Relaxed crystal structures

Na3Li2Ni3N3 (P-62m), relaxed in r2SCAN:
{"group": "P-62m", "cell": {"a": 7.223, "c": 3.427}, "sites": [["Na", "3f", 0.2615, 0, 0], ["Li", "2c", "1/3", "2/3", 0], ["Ni", "3g", 0.6103, 0, 0.5], ["N", "3f", 0.6076, 0, 0]]}

Li4NiN2 (Cm), relaxed in r2SCAN:
{"group": "Cm", "cell": {"a": 9.772, "b": 3.719, "c": 6.148, "beta": 134.25}, "sites": [["Ni", "2a", 0, 0, 0], ["Li", "2a", 0.5262, 0, 0.6851], ["N", "2a", 0.2468, 0, 0.2873], ["N", "2a", 0.7549, 0, 0.7599], ["Li", "2a", 0.327, 0, 1.0734], ["Li", "2a", 0.215, 0, 0.5855], ["Li", "2a", 0.7463, 0, 0.3773]]}

Li6NiN3 (Cmcm), relaxed in r2SCAN:
{"group": "Cmcm", "cell": {"a": 10.471, "b": 5.552, "c": 7.09}, "sites": [["Li", "8e", 0.1596, 0, 0], ["Li", "8f", 0, 0.3187, 0.0838], ["Li", "8g", 0.1776, 0.5174, 0.25], ["Ni", "4c", 0, 0.9417, 0.25], ["N", "4c", 0, 0.6276, 0.25], ["N", "8g", 0.1377, 0.1476, 0.25]]}

Li5NiN3 (Cm), relaxed in r2SCAN:
{"group": "Cm", "cell": {"a": 5.576, "b": 9.506, "c": 3.73, "beta": 120.24}, "sites": [["Ni", "2a", 0, 0, 0], ["N", "2a", 0.3109, 0, -0.0013], ["N", "4b", 0.8236, 0.1583, -0.1002], ["Li", "4b", 0.0856, 0.339, 0.1817], ["Li", "2a", 0.4913, 0, 0.6229], ["Li", "4b", 0.0861, 0.169, 0.6269]]}

Li4NiCrN4 (P2/c), relaxed in r2SCAN:
{"group": "P2/n", "cell": {"a": 6.367, "b": 4.995, "c": 6.541, "beta": 85.82}, "sites": [["Ni", "2a", 0, 0, 0], ["Cr", "2e", 0.25, 0.252, 0.25], ["N", "4g", 0.0078, 0.0577, 0.2696], ["N", "4g", 0.2593, 0.4226, 0.025], ["Li", "4g", 0.9426, 0.2436, 0.5448], ["Li", "2f", 0.25, 0.187, 0.75], ["Li", "2f", 0.25, 0.6642, 0.75]]}

Li11Ni2N5 (Cm), relaxed in r2SCAN:
{"group": "Cm", "cell": {"a": 9.72, "b": 3.669, "c": 13.039, "beta": 115.12}, "sites": [["Ni", "2a", 0, 0, 0], ["Ni", "2a", 0.7851, 0, 0.3855], ["N", "2a", 0.8137, 0, 0.8979], ["N", "2a", 0.1826, 0, 0.1076], ["N", "2a", 0.5939, 0, 0.2936], ["N", "2a", 0.9693, 0, 0.4925], ["N", "2a", 0.3898, 0, 0.6972], ["Li", "2a", 0.8732, 0, 0.7666], ["Li", "2a", 0.2821, 0, 0.0033], ["Li", "2a", 0.0961, 0, 0.2233], ["Li", "2a", 0.376, 0, 0.2456], ["Li", "2a", 0.6599, 0, 0.1373], ["Li", "2a", 0.0744, 0, 0.3919], ["Li", "2a", 0.9032, 0, 0.6196], ["Li", "2a", 0.179, 0, 0.6055], ["Li", "2a", 0.4416, 0, 0.5298], ["Li", "2a", 0.3481, 0, 0.846], ["Li", "2a", 0.5983, 0, 0.8086]]}

Li6NiN3 (P2), relaxed in r2SCAN:
{"group": "P2", "cell": {"a": 5.051, "b": 6.08, "c": 7.708, "beta": 101.71}, "sites": [["Li", "1a", 0, 0, 0], ["Li", "1b", 0, 0.3955, 0.5], ["Li", "2e", 0.145, 0.942, 0.3266], ["Li", "2e", 0.1523, 0.561, 0.872], ["Li", "2e", 0.2365, 0.1929, 0.827], ["Li", "2e", 0.3102, 0.3655, 0.1769], ["Li", "2e", 0.3835, 0.7412, 0.6524], ["Ni", "1c", 0.5, 0.8622, 0], ["Ni", "1d", 0.5, 0.2613, 0.5], ["N", "1a", 0, 0.3271, 0], ["N", "1d", 0.5, 0.9779, 0.5], ["N", "2e", 0.2066, 0.8712, 0.8351], ["N", "2e", 0.3508, 0.4043, 0.6553]]}

Li6NiN3 (Cm), relaxed in r2SCAN:
{"group": "Cm", "cell": {"a": 5.725, "b": 9.722, "c": 3.865, "beta": 119.07}, "sites": [["Ni", "2a", 0, 0, 0], ["N", "2a", 0.3145, 0, 0.0009], ["N", "4b", 0.7914, 0.1471, 0.941], ["Li", "4b", 0.003, 0.3149, 0.0971], ["Li", "2a", 0.467, 0, 0.6106], ["Li", "2a", 0.7243, 0, 0.2785], ["Li", "4b", 0.0579, 0.1754, 0.6272]]}

Li11Ni2N5 (P1), relaxed in r2SCAN:
{"group": "P1", "cell": {"a": 9.6, "b": 6.343, "c": 5.107, "alpha": 91.27, "beta": 131.27, "gamma": 69.77}, "sites": [["Ni", "1a", 0.204, 0.906, 0.493], ["Ni", "1a", 0.3955, 0.29, 0.4936], ["N", "1a", 0.0065, 1.005, 0.0218], ["N", "1a", 0.207, 0.3714, 0.0217], ["N", "1a", 0.4071, 0.8118, 0.9648], ["N", "1a", 0.572, 0.2149, 0.9696], ["N", "1a", 0.8094, 0.6395, -0.0065], ["Li", "1a", 0.2057, 0.0039, 0.007], ["Li", "1a", 0.8105, 0.9774, 0.0304], ["Li", "1a", 0.0412, 0.6663, 0.0538], ["Li", "1a", 0.9904, 0.3304, 0.0473], ["Li", "1a", 0.3695, 0.5214, -0.0132], ["Li", "1a", 0.6316, 0.4888, 0.9301], ["Li", "1a", 0.3769, 0.1489, -0.045], ["Li", "1a", 0.5816, 0.874, 0.9164], ["Li", "1a", 0.6244, 0.7238, 0.4832], ["Li", "1a", -0.0064, 0.5186, 0.5029], ["Li", "1a", 0.7739, 0.1243, 0.4989]]}
